Relaxed structures from a DFT study of interstitial H near the interface of amorphous HfO2 on amorphous Al2O3

They can include metastable forms and reference structures, such as a clean host or a free molecule. Learned potentials proposed many of the starting structures, and made any amorphous part.

A periodic cell (Al52HHf40O158, charge -1), relaxed in r2SCAN:
251
Lattice="11 0 0 0 11 0 0 0 23.3476" pbc="T T T"
O 0.747 4.623 0.112
Al 7.694 5.612 0.078
Hf 10.876 6.666 0.21
H 6.072 9.173 0.161
O 2.45 0.474 0.4
Hf 4.744 2.274 0.436
Hf 1.357 9.771 0.533
O 9.737 3 0.573
O 3.833 5.566 0.551
Hf 8.184 1.796 0.814
O 6.876 7.053 0.772
Hf 4.651 10.046 1.061
O 9.614 8.03 1.182
Hf 7.715 8.91 1.159
O 1.245 7.843 1.389
O 4.316 7.857 1.459
O 8.34 10.9 1.464
O 1.128 2.126 1.71
O 7.452 4.85 1.677
O 5.049 3.733 1.947
Hf 5.383 5.849 1.931
O 4.457 1.089 2.01
O 10.12 5.619 2.036
Hf 0.066 3.863 2.188
O 2.984 9.92 2.307
O 0.47 10.198 2.307
O 6.095 9.793 2.418
O 7.106 1.797 2.636
Hf 2.39 0.871 2.76
Hf 10.626 8.434 2.969
O 1.633 4.549 3.082
Hf 2.856 7.998 3.115
O 8.408 9.092 3.234
Hf 8.457 5.279 3.367
O 3.902 6.304 3.408
Hf 7.397 10.95 3.536
O 9.587 3.494 3.561
O 6.629 6.486 3.552
Hf 5.388 2.67 3.668
O 1.145 7.349 3.912
O 3.58 1.853 4.143
O 9.451 7.001 4.131
O 7.11 3.965 4.383
O 9.082 0.643 4.462
O 1.361 0.917 4.465
O 4.573 4.242 4.628
Hf 2.669 5.127 4.655
Hf 7.591 7.942 4.797
O 3.446 8.818 4.777
O 10.743 9.208 4.902
O 6.537 1.525 5.112
Hf 8.481 2.551 5.072
O 6.788 9.859 5.298
Hf 10.839 0.104 5.43
O 1.962 3.475 5.573
Hf 5.768 5.58 5.635
O 7.806 6.025 5.731
Hf 10.649 7.193 5.936
O 5.827 7.613 5.859
O 10.085 5.006 5.997
O 4.271 0.279 6.094
Hf 2.695 1.618 6.127
O 1.381 5.984 6.081
Hf 4.734 9.294 6.143
O 10.357 2.119 6.201
O 8.78 8.413 6.322
O 3.859 5.937 6.454
O 1.476 0.011 6.812
O 8.121 3.165 6.932
O 4.408 2.831 7.004
Hf 0.641 4.103 6.98
Hf 5.718 1.256 7.201
O 1.005 8.226 7.237
O 9.93 10.62 7.334
Hf 8.503 5.108 7.443
Hf 7.923 9.83 7.392
O 7.775 0.823 7.479
O 6.316 5.028 7.514
Hf 2.564 6.92 7.696
O 1.639 2.414 7.833
O 9.833 6.756 7.829
O 3.724 8.688 7.844
O 5.881 10.166 7.824
Hf 9.467 1.778 8.067
Hf 0.662 9.927 8.315
O 10.102 3.805 8.403
O 1.54 5.281 8.406
Hf 4.938 4.043 8.628
O 3.879 0.818 8.685
O 6.046 2.349 8.943
O 8.346 9.163 9.216
O 10.997 0.796 9.346
O 4.134 5.9 9.285
Hf 4.293 9.951 9.44
O 8.376 5.481 9.494
Hf 2.21 1.663 9.618
O 3.228 3.501 9.686
O 2.124 10.337 9.722
Hf 9.456 7.314 9.762
O 2.231 7.29 9.919
O 0 8.68 9.863
O 8.889 2.18 9.969
O 5.779 8.45 10.013
Hf 2.196 5.194 10.289
O 0.806 3.741 10.535
Hf 9.584 4.057 10.487
O 5.826 10.934 10.496
O 5.617 3.991 10.772
Hf 5.561 1.889 10.874
Hf 4.523 7.138 10.858
O 10.539 6.029 10.958
Hf 7.282 9.576 10.973
O 3.62 8.951 11.234
Hf 10.184 0.847 11.269
O 3.684 1.487 11.267
Hf 1.508 8.885 11.323
O 8.4 7.851 11.425
O 1.259 1.427 11.596
O 8.247 0.262 11.713
O 8.24 4.426 12.01
Al 6.513 4.761 12.026
O 3.213 5.931 12
O 6.142 6.499 11.993
O 10.15 2.703 12.1
O 10.958 10.094 12.07
Al 0.855 3.163 12.218
Al 2.71 1.194 12.742
O 6.441 2.053 12.682
Al 10.734 6.263 12.72
O 1.103 7.438 12.796
Al 7.502 7.331 12.916
O 6.873 9.086 12.936
O 0.634 4.77 13.072
O 2.101 10.433 13.199
Al 8.095 1.3 13.289
O 2.222 2.902 13.354
O 9.061 6.322 13.519
O 9.801 0.71 13.65
Al 2.72 6.591 13.608
O 4.203 0.636 13.68
O 6.569 4.59 13.813
Al 0.309 10.641 13.843
Al 8.356 4.521 13.933
O 3.504 8.177 13.981
Al 5.606 1.518 14.192
O 8.602 2.784 14.261
Al 3.543 9.993 14.258
O 7.007 0.442 14.493
O 4.353 5.861 14.467
Al 6.817 9.674 14.616
Al 1.504 4.067 14.663
O 6.736 7.302 14.692
O 0.841 1.174 14.863
Al 10.19 2.09 14.884
Al 4.875 7.529 14.993
Al 5.375 4.606 15.09
O 1.924 5.821 15.054
O 5.158 9.478 15.247
O 10.794 9.609 15.186
O 5.21 2.811 15.342
O 10.806 3.786 15.306
O 8.201 9.154 15.595
O 8.392 5.175 15.757
O 2.996 10.736 15.786
Al 8.176 7.278 15.852
Al 2.155 1.304 16.038
O 2.372 3.163 15.976
O 9.949 7.057 16.172
O 9.613 1.189 16.298
Al 9.29 10.392 16.333
Al 10.205 5.151 16.4
Al 0.023 8.434 16.484
O 4.291 7.363 16.662
O 5.831 4.862 16.846
Al 2.226 6.242 16.792
Al 4.305 10.288 17
Al 5.467 2.403 17.117
O 1.595 7.912 17.149
O 5.226 0.738 17.196
O 7.218 2.805 17.343
Al 7.617 4.603 17.295
O 0.675 5.494 17.32
O 7.325 7.141 17.446
Al 8.491 1.621 17.559
O 10.333 9.692 17.616
O 7.986 10.945 17.59
O 2.417 1.53 17.75
Al 2.506 3.369 17.771
Al 5.593 7.625 17.795
O 9.536 4.296 17.878
O 3.156 5.169 17.86
O 5.528 9.349 18.017
O 2.938 10.082 18.241
O 4.366 3.155 18.366
Al 4.864 4.962 18.412
Al 2.072 8.668 18.683
Al 6.904 10.201 18.726
O 1.116 3.553 18.913
Al 0.103 5.06 18.997
O 7.584 5.068 19.037
O 9.144 2 19.128
O 5.287 6.564 19.137
Al 8 6.907 19.203
Al 10.652 10.365 19.247
Al 2.626 0.547 19.278
O 9.744 6.692 19.291
O 7.734 8.802 19.462
O 0.797 0.644 19.589
Al 8.802 3.79 19.563
O 0.609 8.943 19.657
O 6.708 0.478 20.035
O 1.111 6.233 19.959
O 3.017 7.976 19.973
Al 0.908 2.351 20.202
O 5.314 4.42 20.235
O 2.677 2.079 20.286
Al 10.899 7.47 20.328
O 9.38 10.7 20.39
Al 8.287 1.237 20.546
Al 3.906 3.276 20.458
O 10.257 4.163 20.54
O 3.701 10.751 20.578
O 7.827 2.997 20.843
Al 2.644 6.405 20.821
Al 5.728 6.067 20.936
O 7.269 6.937 20.93
Al 3.952 8.993 21.113
Al 5.293 0.318 21.211
O 2.963 4.655 21.176
Al 7.225 8.67 21.163
O 5.658 9.427 21.18
O 5.021 2.263 21.444
Al 6.379 3.465 21.615
O 4.4 7.03 21.681
O 0.497 2.44 21.96
O 10.639 7.802 21.989
Al 9.449 10.448 22.148
O 8.525 0.961 22.32
Al 10.345 3.885 22.397
O 6.373 5.06 22.368
O 2.012 6.587 22.534
O 8.227 9.23 22.485
O 9.321 5.405 22.78
O 3.234 9.04 22.829
O 0.019 10.58 22.792
O 5.261 0.374 23.011
Al 2.524 4.773 22.96
Al 1.541 1.923 23.312
O 6.657 2.71 23.288
O 2.947 3.041 23.25
Al 3.558 7.254 23.287

A periodic cell (Al52HHf40O158, charge -1), relaxed in r2SCAN:
251
Lattice="11 0 0 0 11 0 0 0 23.3476" pbc="T T T"
Al 3.301 7.215 0.002
O 0.79 4.531 0.131
Hf 1.255 9.638 0.204
Hf 0.059 6.579 0.256
Hf 4.761 2.301 0.46
O 9.697 3.061 0.498
O 3.764 5.508 0.528
O 7.012 7.23 0.64
O 2.593 0.141 0.765
Hf 8.201 1.828 0.816
Hf 4.491 10.014 1.031
O 1.726 7.7 1.102
Hf 8.009 8.91 1.127
O 9.911 8.077 1.214
O 4.373 7.891 1.342
O 8.488 10.96 1.509
O 1.103 1.94 1.59
O 7.505 4.982 1.585
Hf 5.362 5.877 1.85
O 5.09 3.806 1.939
O 6.279 9.796 1.88
O 10.215 5.56 2.008
O 4.522 1.21 2.075
Hf 0.118 3.716 2.119
O 0.965 9.826 2.37
O 7.13 1.829 2.655
Hf 2.401 0.744 2.799
O 3.551 9.983 2.84
O 1.675 4.393 3.035
Hf 2.846 8.071 3.071
Hf 10.665 8.41 3.117
O 8.434 9.064 3.202
Hf 8.491 5.258 3.297
O 3.875 6.339 3.3
Hf 7.352 10.916 3.381
O 9.573 3.449 3.516
O 6.611 6.469 3.496
Hf 5.311 2.674 3.651
O 1.135 7.191 3.655
O 3.497 1.88 4.161
O 9.417 6.971 4.161
O 1.242 0.903 4.448
O 7.11 3.997 4.351
O 8.956 0.557 4.499
O 4.516 4.279 4.577
Hf 2.605 5.194 4.57
Hf 7.462 7.937 4.733
O 6.361 9.761 4.775
Hf 8.396 2.518 5.024
O 3.153 8.443 5.023
O 10.766 9.174 4.983
O 6.438 1.569 5.143
Hf 10.76 0.12 5.482
O 1.905 3.546 5.564
Hf 5.724 5.565 5.636
O 7.746 6.085 5.788
O 5.735 7.587 5.853
O 1.32 6.077 6.02
Hf 4.609 9.281 5.995
O 4.148 0.261 6.068
Hf 2.617 1.658 6.091
O 10.046 5.083 6.095
Hf 10.512 7.193 6.053
O 10.285 2.099 6.178
O 8.587 8.602 6.229
O 3.815 5.833 6.491
O 1.408 0.035 6.829
O 8.101 3.177 6.896
O 4.324 2.82 6.969
Hf 0.628 4.15 6.992
Hf 5.635 1.24 7.157
O 0.898 8.223 7.304
O 9.886 10.641 7.409
O 7.707 0.829 7.497
O 6.277 5.005 7.519
Hf 8.421 5.114 7.475
Hf 2.546 6.97 7.615
Hf 7.9 9.841 7.56
O 5.856 10.12 7.675
O 1.59 2.45 7.826
O 9.612 6.91 7.849
O 3.69 8.704 7.835
Hf 9.404 1.81 8.064
Hf 0.635 9.944 8.348
O 10.064 3.818 8.41
O 1.488 5.36 8.385
O 3.849 0.799 8.649
Hf 4.849 4.048 8.58
O 5.975 2.373 8.893
O 4.106 5.912 9.291
O 8.374 9.237 9.348
O 10.989 0.836 9.361
Hf 4.273 9.939 9.402
O 8.365 5.488 9.532
Hf 2.199 1.668 9.595
O 3.17 3.526 9.674
O 2.113 10.347 9.737
Hf 9.427 7.335 9.845
O 2.217 7.329 9.928
O 10.977 8.695 9.91
O 8.84 2.191 9.979
O 5.785 8.459 10.003
Hf 2.17 5.25 10.272
O 5.855 10.957 10.398
O 0.773 3.8 10.546
Hf 9.574 4.057 10.501
Hf 5.592 1.912 10.845
O 5.609 3.998 10.769
Hf 4.526 7.144 10.853
O 10.526 6.056 10.994
Hf 7.239 9.607 11.047
O 3.713 1.506 11.23
O 3.636 8.969 11.225
Hf 10.189 0.844 11.275
Hf 1.519 8.893 11.334
O 8.368 7.871 11.479
O 1.279 1.454 11.576
O 8.247 0.269 11.751
O 8.242 4.438 12.033
Al 6.509 4.756 12.035
O 3.2 5.951 11.997
O 6.131 6.499 12.012
O 10.155 2.697 12.099
O 10.973 10.118 12.093
Al 0.862 3.182 12.212
Al 2.737 1.213 12.71
O 6.467 2.076 12.672
Al 10.739 6.276 12.754
O 1.109 7.452 12.821
Al 7.478 7.329 12.958
O 6.826 9.093 12.984
O 0.626 4.774 13.094
O 2.123 10.457 13.195
Al 8.119 1.327 13.307
O 2.236 2.914 13.346
O 9.062 6.338 13.548
O 4.244 0.643 13.632
Al 2.732 6.608 13.613
O 9.816 0.724 13.676
O 6.573 4.589 13.831
Al 0.332 10.663 13.86
Al 8.363 4.537 13.952
O 3.533 8.194 13.982
Al 5.623 1.546 14.171
Al 3.571 10.015 14.24
O 8.626 2.803 14.281
O 7.017 0.472 14.508
O 4.364 5.864 14.47
Al 1.519 4.082 14.665
O 6.747 7.292 14.723
Al 6.83 9.709 14.652
O 0.865 1.193 14.872
Al 10.215 2.105 14.903
Al 4.89 7.53 15.003
Al 5.383 4.61 15.111
O 1.941 5.833 15.06
O 10.825 9.626 15.206
O 10.832 3.794 15.333
O 5.174 9.491 15.277
O 5.222 2.803 15.367
O 8.226 9.166 15.597
O 8.422 5.189 15.774
O 3.06 10.794 15.757
Al 8.206 7.284 15.865
Al 2.194 1.335 16.025
O 2.401 3.192 15.975
O 9.98 7.062 16.193
O 9.65 1.198 16.314
Al 9.325 10.399 16.345
Al 10.246 5.165 16.422
Al 0.053 8.439 16.499
O 4.308 7.346 16.669
Al 2.274 6.245 16.799
O 5.861 4.884 16.857
Al 4.343 10.292 16.981
Al 5.51 2.387 17.135
O 1.623 7.909 17.137
O 5.306 0.714 17.276
O 7.253 2.829 17.343
Al 7.646 4.634 17.31
O 0.725 5.49 17.341
O 7.365 7.167 17.466
Al 8.521 1.637 17.562
O 10.345 9.679 17.634
O 8.019 10.959 17.595
O 2.516 1.542 17.726
Al 2.548 3.376 17.774
Al 5.619 7.616 17.798
O 9.586 4.346 17.908
O 3.202 5.165 17.877
O 5.536 9.334 18.016
O 2.957 10.064 18.176
O 4.428 3.159 18.39
Al 4.916 4.968 18.435
Al 2.12 8.652 18.669
Al 6.884 10.241 18.695
O 1.173 3.531 18.94
Al 0.175 5.043 19.026
O 7.632 5.113 19.045
O 9.148 2.033 19.131
Al 2.709 0.506 19.237
O 5.33 6.57 19.154
Al 8.028 6.958 19.243
Al 10.704 10.369 19.246
O 0.865 0.64 19.492
O 9.753 6.858 19.468
O 7.688 8.855 19.492
Al 8.841 3.833 19.575
O 0.69 8.977 19.668
O 1.148 6.261 19.936
O 3.09 7.929 19.913
O 6.735 0.438 20.064
Al 1.015 2.286 20.197
O 5.385 4.424 20.25
O 2.774 2.005 20.258
Al 4.006 3.209 20.395
Al 0.012 7.542 20.448
O 9.489 10.77 20.444
Al 8.29 1.271 20.54
O 10.278 4.252 20.532
O 3.851 10.668 20.47
Al 2.72 6.329 20.764
O 7.881 3.042 20.867
Al 5.734 6.081 20.97
O 7.281 6.96 20.969
O 3.017 4.551 21.105
Al 4.013 8.918 21.098
Al 7.251 8.692 21.192
Al 5.327 0.311 21.257
O 5.116 2.238 21.41
O 5.693 9.389 21.481
Al 6.422 3.487 21.64
O 4.35 6.975 21.692
O 0.485 2.424 21.901
H 1.673 0.161 22.075
O 0.03 8.082 22.148
Al 9.452 10.573 22.195
O 8.396 0.975 22.314
Al 10.405 3.879 22.351
O 6.409 5.095 22.395
O 1.959 6.38 22.399
O 8.318 9.251 22.47
O 9.447 5.545 22.727
O 3.184 9.004 22.72
Al 2.542 4.6 22.886
O 5.198 0.386 23.051
Al 1.547 1.523 23.16
O 2.921 2.826 23.176
O 6.665 2.746 23.31
Al 7.778 5.735 23.334
O 10.729 10.792 23.291

A periodic cell (Al52HHf40O158, charge -1), relaxed in r2SCAN:
251
Lattice="11 0 0 0 11 0 0 0 23.3476" pbc="T T T"
Al 7.853 5.741 0.015
Al 3.319 7.179 0.037
O 0.794 4.513 0.15
Hf 0.108 6.552 0.229
Hf 4.681 2.263 0.312
Hf 1.195 9.496 0.363
O 9.688 3.113 0.51
O 2.411 0.15 0.578
O 3.7 5.513 0.634
O 7.188 7.265 0.645
Hf 8.205 1.854 0.825
Hf 4.519 10.006 1.006
O 10.105 8.266 1.127
Hf 8.107 8.955 1.068
O 1.758 7.618 1.19
O 4.432 7.862 1.353
O 8.633 10.99 1.484
O 7.518 4.958 1.595
O 0.948 1.916 1.701
O 6.347 9.847 1.776
O 5.078 3.765 1.944
Hf 5.352 5.783 1.863
O 4.421 1.174 2.021
O 10.235 5.684 2.03
Hf 0.097 3.78 2.136
O 0.906 9.829 2.385
O 7.12 1.771 2.666
O 3.464 9.952 2.715
Hf 2.37 0.737 2.76
O 1.679 4.386 3.042
Hf 2.917 8.008 3.084
Hf 10.693 8.269 3.13
O 8.459 9.009 3.155
Hf 8.447 5.255 3.339
O 3.941 6.299 3.366
Hf 7.405 10.876 3.352
O 9.56 3.478 3.521
O 6.612 6.447 3.498
Hf 5.277 2.615 3.613
O 1.22 7.133 3.713
O 3.47 1.84 4.149
O 9.43 6.95 4.198
O 7.098 3.971 4.34
O 8.965 0.529 4.501
O 1.264 0.848 4.452
O 4.509 4.213 4.596
Hf 2.603 5.167 4.596
Hf 7.465 7.925 4.725
O 6.356 9.742 4.709
Hf 8.381 2.492 5.027
O 3.198 8.507 4.991
O 10.79 9.123 4.961
O 6.435 1.568 5.167
Hf 10.771 0.077 5.472
O 1.895 3.522 5.573
Hf 5.715 5.543 5.611
O 7.746 6.049 5.756
O 5.752 7.577 5.855
Hf 4.641 9.278 6.016
O 4.163 0.256 6.08
Hf 2.615 1.629 6.091
O 10.056 5.087 6.125
O 1.33 6.055 6.058
Hf 10.528 7.184 6.091
O 10.284 2.065 6.17
O 8.578 8.61 6.215
O 3.817 5.835 6.48
O 1.413 0.012 6.836
O 8.109 3.169 6.89
O 4.316 2.809 6.99
Hf 0.635 4.138 7.015
Hf 5.647 1.244 7.162
O 0.916 8.205 7.327
O 9.901 10.613 7.406
O 7.726 0.821 7.507
O 6.272 4.994 7.502
Hf 8.415 5.103 7.475
Hf 7.919 9.834 7.576
Hf 2.563 6.948 7.651
O 5.877 10.118 7.675
O 1.583 2.43 7.836
O 3.701 8.693 7.843
O 9.583 6.926 7.858
Hf 9.426 1.796 8.063
O 10.062 3.807 8.415
O 1.484 5.348 8.412
Hf 0.642 9.932 8.365
Hf 4.855 4.039 8.585
O 3.852 0.792 8.666
O 5.986 2.37 8.903
O 4.102 5.908 9.283
O 10.986 0.816 9.368
O 8.384 9.241 9.368
Hf 4.271 9.933 9.415
O 8.362 5.477 9.531
Hf 2.2 1.658 9.607
O 3.17 3.518 9.68
O 2.115 10.339 9.75
O 2.23 7.316 9.946
Hf 9.421 7.328 9.862
O 10.983 8.676 9.923
O 8.849 2.179 9.982
O 5.782 8.454 10.008
Hf 2.171 5.231 10.295
O 5.848 10.953 10.408
Hf 9.563 4.049 10.511
O 0.767 3.791 10.557
O 5.599 3.995 10.774
Hf 5.583 1.907 10.854
Hf 4.516 7.14 10.856
O 10.513 6.045 11.006
Hf 7.234 9.606 11.057
O 3.704 1.503 11.243
O 3.636 8.966 11.236
Hf 10.178 0.843 11.282
Hf 1.516 8.889 11.357
O 8.358 7.864 11.487
O 1.27 1.449 11.586
O 8.236 0.271 11.759
O 8.227 4.429 12.038
Al 6.493 4.751 12.046
O 3.2 5.942 12.009
O 6.12 6.494 12.016
O 10.146 2.692 12.112
O 10.963 10.115 12.097
Al 0.853 3.176 12.225
Al 2.728 1.212 12.724
O 6.451 2.074 12.681
Al 10.728 6.269 12.767
O 1.101 7.443 12.828
Al 7.463 7.324 12.965
O 6.816 9.092 12.988
O 0.619 4.768 13.103
O 2.114 10.448 13.195
Al 8.105 1.325 13.316
O 2.231 2.915 13.355
O 4.229 0.643 13.646
O 9.048 6.331 13.552
Al 2.73 6.596 13.63
O 9.8 0.717 13.689
O 6.556 4.587 13.841
Al 0.323 10.663 13.862
Al 8.345 4.534 13.964
O 3.519 8.19 13.988
Al 5.609 1.548 14.185
Al 3.559 10.012 14.25
O 8.612 2.8 14.287
O 7.003 0.471 14.513
O 4.351 5.864 14.478
Al 1.506 4.077 14.681
O 6.733 7.294 14.724
Al 6.818 9.708 14.656
O 0.86 1.195 14.864
Al 10.206 2.108 14.906
Al 4.876 7.531 15.012
Al 5.367 4.611 15.129
O 1.927 5.826 15.074
O 10.82 9.623 15.201
O 10.814 3.796 15.34
O 5.161 9.494 15.276
O 5.205 2.805 15.376
O 8.218 9.168 15.594
O 8.397 5.19 15.777
O 3.041 10.788 15.767
Al 8.195 7.284 15.863
Al 2.176 1.331 16.038
O 2.382 3.186 15.995
O 9.966 7.062 16.188
O 9.664 1.216 16.332
Al 9.316 10.414 16.333
Al 10.215 5.162 16.433
Al 0.041 8.438 16.497
O 4.297 7.355 16.674
Al 2.234 6.23 16.819
O 5.829 4.892 16.875
Al 4.333 10.286 16.986
O 1.606 7.901 17.148
Al 5.489 2.394 17.152
O 5.279 0.719 17.283
O 7.232 2.842 17.343
Al 7.616 4.654 17.328
O 0.687 5.485 17.357
O 7.355 7.156 17.46
Al 8.514 1.665 17.564
O 10.329 9.683 17.618
O 8.004 10.987 17.556
O 2.474 1.529 17.745
Al 2.528 3.37 17.8
Al 5.609 7.608 17.801
O 9.533 4.363 17.924
O 3.168 5.17 17.905
O 5.54 9.331 18.005
O 2.956 10.047 18.186
O 4.398 3.159 18.395
Al 4.883 4.967 18.473
Al 2.119 8.634 18.683
Al 6.901 10.236 18.658
O 1.123 3.522 18.939
Al 0.111 5.036 19.039
O 9.1 2.06 19.149
O 7.579 5.133 19.067
Al 2.683 0.487 19.248
O 5.314 6.581 19.166
Al 8.021 6.977 19.239
Al 10.684 10.361 19.224
O 7.728 8.873 19.444
O 0.853 0.612 19.543
O 9.746 6.841 19.467
Al 8.747 3.838 19.621
O 0.67 8.968 19.653
O 3.053 7.889 19.948
O 1.107 6.231 19.967
O 6.739 0.364 20.066
Al 0.988 2.287 20.196
O 2.739 1.981 20.279
O 5.299 4.452 20.294
Al 0.004 7.538 20.445
O 9.457 10.789 20.382
Al 8.226 1.302 20.548
Al 3.974 3.19 20.461
O 10.215 4.234 20.547
O 3.756 10.603 20.519
Al 2.682 6.281 20.787
O 7.728 3.039 20.856
O 7.282 7.036 20.938
Al 5.769 6.1 20.98
O 2.902 4.505 21.107
Al 3.983 8.86 21.142
Al 5.284 0.26 21.2
Al 7.287 8.763 21.154
O 5.122 2.097 21.282
O 5.678 9.357 21.47
Al 6.28 3.51 21.732
O 4.345 6.948 21.732
O 0.446 2.401 21.898
O 0.084 8.085 22.149
Al 9.565 10.653 22.121
O 8.517 1.039 22.315
Al 10.403 3.884 22.346
O 6.566 5.159 22.356
O 1.965 6.364 22.436
O 8.402 9.336 22.415
H 4.725 3.874 22.649
O 9.506 5.567 22.727
O 3.126 8.971 22.785
Al 2.589 4.524 22.919
O 0.095 10.964 22.895
O 5.124 0.345 22.991
O 2.744 2.731 23.238
Al 1.308 1.536 23.296
O 6.652 2.653 23.315
